Relaxed structures from a DFT study of a free-standing (110) film of 8 cation layers cut from cubic (fluorite, Fm-3m) CeO2; bare

They can include metastable forms, forms that only their symmetry keeps from distorting, and reference structures, such as a clean host or a free molecule. Many lattices were held, and may come from another functional. Learned potentials proposed many of the starting structures, and made any amorphous part.

A film (16 Ce and 32 O atoms), relaxed in r2SCAN+rVV10:
48
Lattice="5.4268 0 0 0 7.6747 0 0 0 27.4" pbc="T T F"
O 1.283 1.92 7.018
O 4.137 1.921 7.018
O 1.283 5.757 7.018
O 4.137 5.758 7.018
Ce 5.423 0.003 7.15
Ce 5.423 3.841 7.15
Ce 2.709 1.92 8.809
Ce 2.709 5.758 8.809
O 1.346 0.002 8.902
O 4.073 0.002 8.902
O 1.346 3.839 8.902
O 4.073 3.84 8.902
O 1.35 1.92 10.817
O 4.068 1.92 10.817
O 1.35 5.757 10.817
O 4.068 5.757 10.817
Ce 5.422 0.001 10.861
Ce 5.422 3.839 10.861
O 1.352 0.001 12.743
O 4.066 0.001 12.743
Ce 2.709 1.92 12.717
O 1.352 3.838 12.743
O 4.065 3.838 12.743
Ce 2.709 5.757 12.717
Ce 5.422 0 14.683
O 1.352 1.919 14.656
O 4.065 1.919 14.656
Ce 5.422 3.838 14.683
O 1.352 5.757 14.656
O 4.065 5.756 14.656
Ce 2.709 1.919 16.539
Ce 2.709 5.756 16.539
O 1.354 0 16.583
O 4.064 0 16.583
O 1.355 3.837 16.583
O 4.064 3.838 16.583
O 1.359 1.919 18.498
O 4.059 1.918 18.497
O 1.358 5.756 18.498
O 4.058 5.755 18.498
Ce 5.422 0 18.59
Ce 5.422 3.837 18.59
Ce 2.71 1.918 20.25
Ce 2.709 5.756 20.25
O 1.424 0 20.382
O 3.997 0 20.381
O 1.424 3.838 20.382
O 3.997 3.836 20.381
